Relaxed surfaces of Pd3Au3Zn2Al4 (Immm)

Miller indices refer to the conventional cell with roughly a = 4.4 Å, b = 13.2 Å, c = 6.2 Å. A slab's termination, or an adsorbate's site, needn't be the most stable one. Unless it was free, the lattice is the bulk crystal's, which may come from another functional.

A (010) slab (8 Al, 6 Au, 6 Pd and 4 Zn atoms), relaxed in r2SCAN with the first 8 atoms held:
24
Lattice="4.3877 0 0 0 6.1917 0 0 0 25.3051" pbc="T T F"
Au 2.194 0 11.571
Zn 0 1.547 11.571
Pd 2.194 3.096 11.571
Zn 0 4.645 11.571
Al 2.194 1.547 13.734
Al 2.194 4.645 13.734
Au 0 3.096 13.812
Pd 0 0 13.859
Au 2.194 0 7.143
Al 0 1.538 7.147
Al 0 4.653 7.147
Pd 2.194 3.096 7.282
Al 2.194 1.53 9.338
Al 2.194 4.662 9.338
Pd 0 0 9.407
Au 0 3.096 9.361
Pd 2.194 3.096 15.795
Au 2.194 0 15.905
Al 0 1.566 16.038
Al 0 4.626 16.038
Pd 0 0 17.996
Zn 2.194 1.557 18.229
Au 0 3.096 18.15
Zn 2.194 4.635 18.229

A (100) slab (20 Al, 15 Au, 15 Pd and 10 Zn atoms), relaxed in r2SCAN:
60
Lattice="6.1917 0 0 0 13.1881 0 0 0 23.0555" pbc="T T F"
Au 3.096 0 7.034
Al 1.54 2.175 7.112
Al 4.652 2.175 7.112
Au 3.096 4.331 7.12
Zn 1.613 6.594 7.089
Zn 4.579 6.594 7.089
Au 3.096 8.857 7.12
Al 1.54 11.013 7.112
Al 4.652 11.013 7.112
Pd 0 0 7.22
Pd 0 4.34 7.265
Pd 0 8.848 7.265
Zn 1.585 0 9.288
Zn 4.606 0 9.288
Al 1.567 4.412 9.277
Al 4.625 4.412 9.277
Au 0 6.594 9.281
Al 1.567 8.776 9.277
Al 4.625 8.776 9.277
Au 0 2.205 9.375
Pd 3.096 2.253 9.447
Pd 3.096 10.935 9.447
Au 0 10.983 9.375
Pd 3.096 6.594 9.502
Pd 0 0 11.528
Au 3.096 0 11.528
Al 1.544 2.184 11.528
Al 4.648 2.184 11.528
Pd 0 4.308 11.528
Au 3.096 4.409 11.528
Zn 1.446 6.594 11.528
Zn 4.745 6.594 11.528
Au 3.096 8.779 11.528
Pd 0 8.88 11.528
Al 1.544 11.004 11.528
Al 4.648 11.004 11.528
Pd 3.096 2.253 13.608
Pd 3.096 6.594 13.553
Pd 3.096 10.935 13.608
Au 0 2.205 13.68
Au 0 10.983 13.68
Zn 1.585 0 13.767
Zn 4.606 0 13.767
Al 1.567 4.412 13.779
Al 4.625 4.412 13.779
Au 0 6.594 13.775
Al 1.567 8.776 13.779
Al 4.625 8.776 13.779
Pd 0 0 15.835
Pd 0 4.34 15.791
Pd 0 8.848 15.791
Al 1.54 2.175 15.944
Al 4.652 2.175 15.944
Au 3.096 4.331 15.935
Au 3.096 8.857 15.935
Al 1.54 11.013 15.944
Al 4.652 11.013 15.944
Au 3.096 0 16.022
Zn 1.613 6.594 15.966
Zn 4.579 6.594 15.966

A (132) slab (20 Al, 15 Au, 15 Pd and 10 Zn atoms), relaxed in r2SCAN:
60
Lattice="7.6078 0 0 -0.011 10.7399 0 0 0 23.1398" pbc="T T F"
Zn 2.545 0.857 7.093
Al 5.052 4.447 7.148
Au 7.55 5.349 7.142
Zn 2.477 6.239 7.142
Au 2.505 8.942 7.123
Al 5.026 9.838 7.138
Au 5.091 1.783 7.167
Al 7.603 2.698 7.177
Al -0.004 8.051 7.181
Pd 2.562 3.542 7.307
Pd 5.094 7.137 7.303
Pd 7.495 10.738 7.282
Al 6.339 0.905 9.346
Au 1.264 1.752 9.341
Al 3.785 2.647 9.324
Al 6.366 6.238 9.324
Al 3.724 8.055 9.258
Zn 1.251 9.803 9.327
Zn 1.234 4.453 9.353
Au 3.82 5.345 9.394
Au 6.269 8.943 9.401
Pd 6.236 3.575 9.511
Pd 1.236 7.135 9.508
Pd 3.876 10.712 9.545
Al 2.485 0.913 11.518
Zn 0.047 2.663 11.544
Al 2.533 6.227 11.539
Pd 4.974 7.167 11.457
Pd 0 0 11.57
Au 5.041 1.803 11.584
Al 5.064 4.513 11.601
Au -0.006 5.37 11.57
Zn 7.55 8.076 11.596
Au 2.556 8.937 11.556
Al 5.112 9.827 11.622
Pd 2.623 3.572 11.683
Pd 3.721 0.028 13.595
Pd 6.361 3.604 13.632
Pd 1.36 7.165 13.629
Au 1.328 1.797 13.738
Au 3.777 5.395 13.746
Zn 6.345 0.937 13.813
Al 1.231 4.502 13.816
Zn 6.363 6.286 13.786
Al 3.812 8.092 13.815
Au 6.332 8.988 13.799
Al 1.258 9.835 13.794
Al 3.873 2.685 13.881
Pd 2.503 3.603 15.836
Pd 5.034 7.198 15.833
Pd 0.101 0.002 15.858
Al 2.571 0.902 16.002
Au 5.091 1.798 16.016
Al 7.6 2.689 15.959
Zn 5.12 4.501 15.998
Au 0.047 5.391 15.998
Al 2.545 6.293 15.992
Al -0.007 8.041 15.962
Au 2.506 8.957 15.973
Zn 5.052 9.883 16.047

A (110) slab (24 Al, 18 Au, 18 Pd and 12 Zn atoms), relaxed in r2SCAN:
72
Lattice="6.1917 0 0 0 13.8989 0 0 0 26.7701" pbc="T T F"
Zn 1.337 13.584 7.296
Zn 4.855 13.584 7.296
Au 0 1.828 7.857
Pd 3.096 1.506 8.036
Pd 0 8.462 8.023
Au 3.096 8.486 7.994
Al 1.639 3.64 8.538
Al 4.553 3.64 8.538
Al 1.509 10.43 8.502
Al 4.683 10.43 8.502
Au 3.096 12.475 8.874
Au 0 5.619 9.016
Pd 3.096 5.663 9.191
Pd 0 12.422 9.235
Al 1.541 0.746 9.898
Al 4.65 0.746 9.898
Al 1.516 7.649 9.877
Al 4.675 7.649 9.877
Au 3.096 2.809 10.717
Au 0 9.769 10.735
Pd 0 2.723 10.765
Pd 3.096 9.696 10.82
Zn 1.512 4.921 11.229
Zn 4.679 4.921 11.229
Zn 1.651 11.871 11.205
Zn 4.54 11.871 11.205
Pd 3.096 0.085 11.963
Pd 0 7.047 12.024
Au 3.096 6.988 11.954
Au 0 13.896 11.95
Al 1.537 2.087 12.751
Al 4.654 2.087 12.751
Al 1.529 9.062 12.775
Al 4.663 9.062 12.775
Pd 0 11.2 13.316
Au 0 4.187 13.371
Au 3.096 11.121 13.399
Pd 3.096 4.107 13.454
Al 1.567 6.246 13.996
Al 4.624 6.246 13.996
Al 1.559 13.22 14.02
Al 4.633 13.22 14.02
Pd 3.096 8.261 14.746
Pd 0 1.323 14.807
Au 3.096 1.411 14.82
Au 0 8.319 14.817
Zn 1.584 10.387 15.541
Zn 4.608 10.387 15.541
Zn 1.444 3.436 15.565
Zn 4.747 3.436 15.565
Au 3.096 5.539 16.035
Pd 0 5.612 15.95
Pd 3.096 12.584 16.005
Au 0 12.498 16.053
Al 1.554 0.663 16.872
Al 4.637 0.663 16.872
Al 1.579 7.659 16.894
Al 4.612 7.659 16.894
Pd 3.096 2.886 17.535
Pd 0 9.645 17.579
Au 3.096 9.688 17.754
Au 0 2.832 17.897
Al 1.457 11.668 18.232
Al 4.734 11.668 18.232
Al 1.587 4.878 18.268
Al 4.605 4.878 18.268
Pd 3.096 6.845 18.747
Pd 0 13.802 18.734
Au 0 6.821 18.776
Au 3.096 13.479 18.913
Zn 1.759 1.724 19.474
Zn 4.433 1.724 19.474
